Relaxed structures from a DFT study of these cases:
- interstitial O in CoAl (Pm-3m)
- a neutral Al vacancy in CoAl (Pm-3m)
- O trapped at a vacancy of Al in CoAl (Pm-3m)
- a neutral Co vacancy in CoAl (Pm-3m)
- O trapped at a vacancy of Co in CoAl (Pm-3m)
- O migration by the interstitial mechanism in CoAl (Pm-3m)

They can include metastable forms, forms that only their symmetry keeps from distorting, and reference structures, such as a clean host or a free molecule. Many lattices were held, and may come from another functional. Learned potentials proposed many of the starting structures, and made any amorphous part.

A supercell (54 Al, 54 Co and 1 O atoms), relaxed in r2SCAN:
109
Lattice="8.4637 0 8.4637 0 8.4637 8.4637 0 -8.4637 8.4637" pbc="T T T"
Co 0.009 -2.816 2.829
Co 0.001 0.004 2.823
Al 1.411 -1.41 4.236
Al 1.411 1.423 4.223
Co 0.001 -2.823 5.649
Co 2.821 -2.823 5.649
Co 0.009 -0.002 5.643
Co 2.813 -0.002 5.643
Co 5.629 -0.009 5.637
Co 0.008 2.822 5.645
Co 2.814 2.822 5.644
Al 1.412 -4.238 7.065
Al 1.411 -1.422 7.069
Al 4.229 -1.411 7.055
Al 1.411 1.411 7.057
Al 4.21 1.409 7.055
Al 1.411 4.234 7.056
O 1.412 -5.636 8.482
Co 2.85 -2.831 8.468
Co 0.008 -0.001 8.468
Co 2.815 -0.002 8.468
Co 5.62 -0.012 8.468
Co 8.438 0.012 8.467
Co 0.017 2.823 8.468
Co 2.805 2.822 8.468
Co 5.561 2.822 8.467
Co 0.008 5.646 8.468
Co 2.814 5.646 8.468
Al 1.411 -7.046 9.871
Al 1.412 -4.235 9.874
Al 4.296 -4.198 9.911
Al 1.411 -1.421 9.866
Al 4.229 -1.411 9.88
Al 7.057 -1.408 9.88
Al 1.411 1.411 9.879
Al 4.21 1.409 9.881
Al 6.99 1.379 9.911
Al 1.411 4.234 9.879
Al 4.21 4.236 9.881
Al 1.411 7.066 9.867
Co 2.821 -8.459 11.286
Co 2.85 -5.642 11.279
Co 0.001 -2.823 11.286
Co 2.822 -2.823 11.287
Co 5.658 -2.811 11.299
Co 0.009 -0.002 11.292
Co 2.813 -0.003 11.292
Co 5.629 -0.009 11.299
Co 0.008 2.822 11.291
Co 2.814 2.822 11.292
Co 5.619 2.823 11.302
Co 8.436 2.822 11.279
Co 2.813 5.647 11.292
Co 5.628 5.653 11.299
Al 4.229 -7.055 12.699
Al 1.411 -4.243 12.687
Al 4.229 -4.229 12.699
Al 7.058 -4.229 12.701
Al 1.411 -1.41 12.7
Al 4.224 -1.409 12.7
Al 7.063 -1.409 12.7
Al 1.411 1.423 12.712
Al 4.229 1.409 12.7
Al 7.057 1.41 12.699
Al 1.411 4.221 12.712
Al 4.229 4.235 12.7
Al 7.058 4.235 12.699
Al 4.224 7.054 12.699
Co 5.619 -5.641 14.097
Co 8.438 -5.641 14.122
Co 0.009 -2.817 14.107
Co 2.813 -2.817 14.107
Co 5.629 -2.811 14.101
Co 0.001 0.004 14.112
Co 2.821 0.004 14.113
Co 5.658 -0.009 14.101
Co 2.848 2.822 14.122
Co 5.667 2.822 14.097
Co 5.658 5.653 14.1
Al 6.99 -7.085 15.488
Al 4.21 -4.228 15.519
Al 6.99 -4.198 15.488
Al 1.411 -1.398 15.532
Al 4.229 -1.409 15.519
Al 7.057 -1.411 15.519
Al 1.411 1.417 15.528
Al 4.296 1.378 15.488
Al 7.076 1.409 15.519
Al 7.076 4.235 15.519
Al 4.296 4.266 15.488
Al 7.057 7.055 15.519
Co 8.064 -5.642 16.929
Co 5.62 -2.807 16.931
Co 8.437 -2.831 16.931
Co 2.849 0.012 16.931
Co 5.666 -0.012 16.931
Co 3.223 2.822 16.929
Co 5.724 2.822 16.931
Co 5.666 5.657 16.931
Al 4.229 -1.409 18.344
Al 7.057 -1.41 18.344
Al 7.076 1.41 18.344
Al 7.076 4.235 18.344
Al 6.99 -4.198 18.374
Al 4.296 1.378 18.374
Co 5.658 -0.008 19.762
Co 5.667 2.822 19.766
Al 7.062 -1.409 21.163
Al 7.057 1.41 21.164

A supercell (53 Al, 54 Co and 1 O atoms), relaxed in r2SCAN:
108
Lattice="8.4637 0 8.4637 0 8.4637 8.4637 0 -8.4637 8.4637" pbc="T T T"
Co 0.004 -2.818 2.823
Co 0.05 0.022 2.835
Al 1.455 -1.412 4.232
O 0.185 1.409 4.232
Co 0.004 -2.818 5.642
Co 0.05 0.023 5.629
Co 2.825 -0.006 5.65
Co 0.05 2.798 5.63
Co 0.004 5.639 5.642
Al 1.418 -1.404 7.047
Al 4.227 -1.403 7.045
Al 4.231 1.41 7.044
Al 1.419 4.225 7.047
Al 1.409 -4.23 7.055
Al 1.458 1.41 7.059
Co 0.004 -5.643 8.466
Co 0.002 -2.822 8.464
Co 2.824 -2.822 8.464
Co 0.004 0 8.463
Co 2.827 -0.005 8.476
Co 5.643 -0.003 8.464
Co 0.004 2.821 8.463
Co 2.826 2.825 8.476
Co 0.002 5.642 8.464
Al 1.458 -7.054 9.87
Al 1.419 -4.239 9.881
Al 4.227 -4.241 9.883
Al 1.409 -1.413 9.873
Al 4.233 -1.416 9.871
Al 7.065 -1.401 9.885
Al 1.409 1.41 9.874
Al 4.226 1.41 9.872
Al 7.042 1.41 9.863
Al 1.409 4.234 9.873
Al 4.233 4.236 9.87
Al 1.419 7.059 9.881
Co 0.05 -5.665 11.298
Co 2.826 -5.638 11.279
Co 0.004 -2.825 11.287
Co 2.826 -2.812 11.282
Co 5.644 -2.821 11.283
Co 0.001 -0.001 11.287
Co 2.814 -0.003 11.283
Co 5.626 -0.006 11.28
Co 0.001 2.82 11.286
Co 2.814 2.823 11.283
Co 5.626 2.826 11.28
Co 2.826 5.632 11.282
Al 4.18 -7.053 12.696
Al 1.456 -4.232 12.696
Al 4.231 -4.242 12.696
Al 7.056 -4.232 12.696
Al 1.409 -1.413 12.696
Al 4.226 -1.414 12.696
Al 7.043 -1.42 12.696
Al 1.403 1.41 12.696
Al 4.187 1.41 12.696
Al 6.856 1.41 12.696
Al 1.409 4.233 12.696
Al 4.226 4.234 12.696
Al 7.044 4.24 12.696
Al 4.23 7.063 12.696
Co 2.826 -5.638 14.113
Co 5.651 -5.645 14.105
Co 2.826 -2.811 14.11
Co 5.644 -2.821 14.109
Co 0.001 -0.001 14.106
Co 2.814 -0.003 14.109
Co 5.626 -0.006 14.112
Co 0.001 2.82 14.106
Co 2.814 2.823 14.109
Co 5.626 2.826 14.112
Co 2.826 5.632 14.11
Co 5.644 5.641 14.109
Al 7.055 -7.054 15.517
Al 4.227 -4.241 15.509
Al 7.055 -4.232 15.517
Al 1.409 -1.413 15.519
Al 4.233 -1.416 15.521
Al 7.065 -1.401 15.507
Al 1.409 1.41 15.519
Al 4.226 1.41 15.52
Al 7.041 1.41 15.529
Al 4.233 4.236 15.522
Al 7.065 4.221 15.507
Al 7.056 7.052 15.518
Co 5.644 -5.641 16.927
Co 2.824 -2.822 16.928
Co 5.646 -2.822 16.928
Co 0.004 0 16.929
Co 2.827 -0.005 16.916
Co 5.643 -0.003 16.928
Co 2.826 2.825 16.916
Co 5.644 2.823 16.928
Co 5.646 5.642 16.928
Al 7.065 -4.243 18.349
Al 4.227 -1.403 18.348
Al 7.056 -1.412 18.338
Al 4.231 1.41 18.348
Al 7.055 1.41 18.339
Al 7.055 4.232 18.338
Co 5.644 -2.822 19.747
Co 2.825 -0.006 19.742
Co 5.651 0.001 19.751
Co 5.651 2.819 19.751
Al 7.055 -1.411 21.16
Al 7.048 1.41 21.16
Co 5.651 0.001 22.569

A supercell (53 Al, 54 Co and 1 O atoms), relaxed in r2SCAN:
108
Lattice="8.4637 0 8.4637 0 8.4637 8.4637 0 -8.4637 8.4637" pbc="T T T"
Co 0.007 0.003 0.01
Co 0.008 -2.811 2.825
Al 1.453 -1.307 4.183
Co 1.469 1.347 4.168
Co 0.003 -5.641 5.644
Co 0.005 -2.816 5.636
Co 2.813 -2.807 5.631
Co 0.005 -0.003 5.639
Co 0.021 2.797 5.621
Co 2.816 2.816 5.64
Co 0.004 5.64 5.644
Co 2.789 0.016 5.721
Al 4.229 -1.404 7.049
Al 1.404 1.416 7.033
Al 1.412 -4.232 7.053
Al 1.406 -1.413 7.056
Al 4.229 1.408 7.053
Al 1.413 4.229 7.051
Co 2.813 -5.655 8.477
Co 0.005 -5.65 8.468
Co 0.002 -2.824 8.461
Co 2.821 -2.823 8.462
Co 5.639 -2.823 8.463
Co 0.003 0 8.461
Co 2.822 -0.002 8.483
Co 5.642 0 8.468
Co 0.004 2.822 8.463
Co 2.82 2.821 8.467
Co 5.637 2.82 8.465
Co 0 5.643 8.465
Co 2.816 5.652 8.473
Al 1.406 -4.229 9.873
Al 4.229 -4.236 9.882
Al 1.413 -1.409 9.877
Al 4.23 -1.41 9.877
Al 7.053 -1.41 9.877
Al 1.415 1.406 9.874
Al 4.228 1.407 9.878
Al 7.053 1.412 9.876
Al 1.409 4.227 9.875
Al 4.228 4.232 9.883
Al 1.433 7.081 9.904
Al 1.453 -7.103 9.98
Co 5.636 -5.656 11.29
Co 0.006 -5.647 11.281
Co 2.788 -5.566 11.301
Co 0.004 -2.825 11.286
Co 2.821 -2.803 11.284
Co 5.642 -2.818 11.285
Co 0.019 0.001 11.287
Co 2.818 -0.003 11.283
Co 5.63 -0.001 11.284
Co 8.413 0.012 11.297
Co 0.002 2.827 11.287
Co 2.819 2.796 11.287
Co 5.64 2.814 11.287
Co 2.8 5.572 11.288
Al 4.084 -7.103 12.646
Al 1.403 -4.253 12.702
Al 4.229 -4.233 12.693
Al 7.05 -4.229 12.696
Al 1.415 -1.411 12.692
Al 4.228 -1.408 12.692
Al 7.052 -1.41 12.697
Al 1.414 1.407 12.693
Al 4.231 1.405 12.691
Al 7.08 1.411 12.697
Al 1.409 4.234 12.698
Al 4.229 4.231 12.69
Al 7.054 4.225 12.693
Al 4.182 7.083 12.661
Co 5.636 -8.459 14.096
Co 5.628 -5.653 14.098
Co 2.82 -2.819 14.108
Co 5.636 -2.82 14.106
Co 0.002 0.001 14.113
Co 2.819 0 14.081
Co 5.64 0.001 14.101
Co 2.82 2.822 14.107
Co 5.637 2.817 14.103
Co 5.634 5.645 14.102
Al 7.05 -7.053 15.521
Al 4.225 -4.232 15.517
Al 7.048 -4.234 15.515
Al 1.408 -1.411 15.513
Al 4.228 -1.403 15.517
Al 7.051 -1.41 15.513
Al 1.409 1.412 15.52
Al 4.228 1.404 15.517
Al 7.053 1.408 15.51
Al 4.225 4.231 15.517
Al 7.055 4.223 15.508
Al 7.05 7.055 15.519
Co 5.632 -2.816 16.933
Co 2.8 0.002 16.857
Co 5.641 0 16.934
Co 5.634 2.815 16.931
Al 7.051 -4.236 18.341
Al 7.068 -1.428 18.322
Al 7.069 1.429 18.321
Al 7.049 4.233 18.341
Al 4.167 -1.37 18.381
Al 4.181 1.375 18.37
Co 5.641 -2.816 19.748
O 3.978 0 19.752
Co 5.875 0.003 19.753
Al 7.069 -1.43 21.178
Al 7.064 1.43 21.179

A supercell (54 Al, 53 Co and 1 O atoms), relaxed in r2SCAN:
108
Lattice="8.4637 0 8.4637 0 8.4637 8.4637 0 -8.4637 8.4637" pbc="T T T"
Co 0 -2.814 2.82
Co 2.814 0 2.82
Co 0 2.814 2.82
Co 0 0 3.052
Al 1.428 -1.428 4.247
Al 1.428 1.428 4.247
Co 0 -5.648 5.65
Co 0 -2.826 5.646
Co 2.824 -2.823 5.646
Co 2.827 0 5.645
Co 5.648 0 5.649
Co 0 2.827 5.646
Co 0 5.648 5.649
Co 0 0 5.662
Al 1.412 -4.227 7.053
Al 1.407 -1.407 7.058
Al 4.227 -1.412 7.052
Al 1.407 1.407 7.057
Al 4.227 1.413 7.052
Al 1.413 4.228 7.052
Co 0 -5.562 8.447
Co 5.561 0.001 8.446
Co 0 5.562 8.447
Co 0 -2.796 8.464
Co 2.822 -2.821 8.465
Co 0 0 8.461
Co 2.796 0.001 8.464
Co 0 2.797 8.465
Co 2.822 2.822 8.465
O 8.459 0.003 9.614
Al 1.37 -7.093 9.812
Al 7.093 -1.371 9.811
Al 7.092 1.372 9.812
Al 1.37 7.094 9.811
Al 1.404 -4.231 9.873
Al 4.232 -4.232 9.869
Al 1.407 -1.406 9.873
Al 4.231 -1.403 9.873
Al 1.407 1.407 9.873
Al 4.231 1.404 9.873
Al 1.404 4.231 9.873
Al 4.232 4.232 9.869
Co 2.816 -5.648 11.274
Co 0 -2.816 11.287
Co 2.821 -2.82 11.28
Co 5.649 -2.815 11.274
Co 0 0 11.272
Co 2.817 0 11.287
Co 5.65 0.001 11.284
Co 0 2.817 11.287
Co 2.821 2.821 11.281
Co 5.648 2.817 11.275
Co 2.816 5.648 11.275
Al 4.235 -7.055 12.693
Al 1.409 -4.229 12.693
Al 4.232 -4.231 12.69
Al 7.055 -4.234 12.693
Al 1.409 -1.409 12.696
Al 4.229 -1.408 12.693
Al 7.036 -1.427 12.711
Al 1.409 1.409 12.696
Al 4.229 1.409 12.694
Al 7.036 1.428 12.711
Al 1.409 4.229 12.694
Al 4.232 4.232 12.691
Al 7.055 4.235 12.693
Al 4.235 7.055 12.693
Co 2.824 -5.64 14.109
Co 5.646 -5.645 14.108
Co 2.819 -2.818 14.108
Co 5.64 -2.823 14.109
Co 0 0 14.061
Co 2.816 0 14.113
Co 5.637 0 14.11
Co 2.818 2.818 14.108
Co 5.64 2.824 14.11
Co 5.645 5.646 14.108
Al 7.09 -7.09 15.549
Al 4.232 -4.231 15.52
Al 7.052 -4.227 15.516
Al 1.374 -1.374 15.549
Al 4.237 -1.412 15.516
Al 7.057 -1.407 15.521
Al 1.373 1.373 15.549
Al 4.236 1.412 15.517
Al 7.057 1.407 15.521
Al 4.232 4.232 15.521
Al 7.052 4.227 15.516
Al 7.09 7.09 15.549
Co 5.651 -5.65 16.923
Co 2.813 -2.813 16.923
Co 5.642 -2.821 16.929
Co 2.901 0 16.911
Co 5.668 0 16.928
Co 2.812 2.812 16.924
Co 5.642 2.822 16.929
Co 5.651 5.651 16.924
Al 7.06 -4.231 18.337
Al 4.233 -1.404 18.337
Al 7.058 -1.406 18.336
Al 4.233 1.404 18.337
Al 7.058 1.407 18.336
Al 7.06 4.231 18.337
Co 5.643 -2.82 19.745
Co 5.644 2.821 19.744
Co 5.648 0 19.751
Al 7.055 -1.409 21.16
Al 7.055 1.409 21.16
